Relaxed surfaces of PtPSH (Pc)

Miller indices refer to the conventional cell with roughly a = 4.3 Å, b = 5.6 Å, c = 5.7 Å, beta = 103.0°. A slab's termination, or an adsorbate's site, needn't be the most stable one. Unless it was free, the lattice is the bulk crystal's, which may come from another functional.

A (100) slab (6 H, 6 P, 6 Pt and 6 S atoms), relaxed in r2SCAN with the first 8 atoms held:
24
Lattice="5.6217 0 0 0 5.6683 0 0 0 25.2331" pbc="T T F"
S 2.041 1.825 11.421
S 3.58 4.659 11.421
Pt 4.24 2.468 11.997
Pt 1.382 5.302 11.997
P 4.886 0.337 12.442
P 0.736 3.171 12.442
H 4.582 0.067 13.812
H 1.04 2.901 13.812
S 3.575 0.111 7.086
S 2.047 2.945 7.086
Pt 1.385 0.762 7.665
Pt 4.237 3.596 7.665
P 4.886 1.464 8.082
P 0.736 4.298 8.082
H 4.577 1.19 9.441
H 1.045 4.024 9.441
S 2.043 0.667 15.788
S 3.578 3.502 15.788
Pt 4.241 1.315 16.362
Pt 1.381 4.149 16.362
P 0.738 2.017 16.799
P 4.884 4.851 16.799
H 1.046 1.737 18.154
H 4.576 4.571 18.154
